Relaxed point defects in LaMoO5 (P21/c)

Each is one defect in a periodic cell, named by the atoms that it adds and removes. Nearby atoms may have rearranged, and its site needn't be the most stable one. Unless it was free, the lattice is the bulk crystal's, which may come from another functional.

One interstitial H atom (HLa8Mo8O40, net moment 1 μB), relaxed in r2SCAN with the lattice free:
57
Lattice="-3.0262 -0.0816 6.4665 -7.8403 0.0458 -6.4613 16.2567 -13.0631 0.1358" pbc="T T T"
Mo -5.094 -1.649 -5.555
O -4.433 -3.173 -4.97
La 8.417 -12.223 -4.463
O 3.814 -9.913 -4.528
O -6.296 -1.057 -4.352
Mo 4.103 -8.227 -4.11
O -3.777 -0.72 -3.597
O 2.726 -7.32 -3.38
O -2.237 -4.836 -3.435
O 0.231 -5.775 -3.02
O 6.739 -12.321 -2.782
O 5.171 -8.386 -2.734
Mo -1.052 -4.871 -2.072
O 9.273 -11.96 -2.018
O -0.801 -3.141 -1.859
La -5.459 -0.811 -1.911
O 7.464 -9.817 -1.391
La 7.005 -7.46 -1.429
O 2.198 -9.666 -1.306
La 1.314 -7.225 -1.229
O -2.373 -5.741 -1.006
O 3.158 -5.442 -0.978
Mo 8.114 -11.334 -0.793
O -3.742 -2.045 -0.555
O 0.036 -5.403 -0.49
O 1.757 -2.121 -0.455
O 12.11 -12.208 -0.276
O 6.812 -12.398 -0.089
O 5.023 -7.096 0.074
O 5.71 -5.954 0.091
O -6.82 -0.652 0.202
H 10.074 -8.809 0.4
O -1.293 -0.864 0.359
O 9.143 -10.862 0.539
O -0.314 -8.008 0.473
O 3.682 -11.052 0.649
Mo -2.728 -1.857 0.846
O 7.588 -7.646 1.123
O 2.099 -7.304 1.224
La -1.441 -5.862 1.279
O -2.252 -3.444 1.385
La 3.813 -5.546 1.643
O 6.255 -10.038 1.841
La 10.829 -12.222 1.922
O -3.693 -1.016 2.112
Mo 6.624 -8.437 2.413
O 0.194 -4.581 2.711
O 5.07 -7.602 2.785
O 8.866 -12.505 3.155
O -1.068 -0.654 3.402
O 2.597 -5.649 3.803
O 7.494 -8.597 3.913
Mo 1.085 -4.736 4.195
O 11.492 -12.148 4.45
La -3.015 -0.966 4.644
O 1.524 -3.139 4.738
Mo 10.518 -11.298 5.702
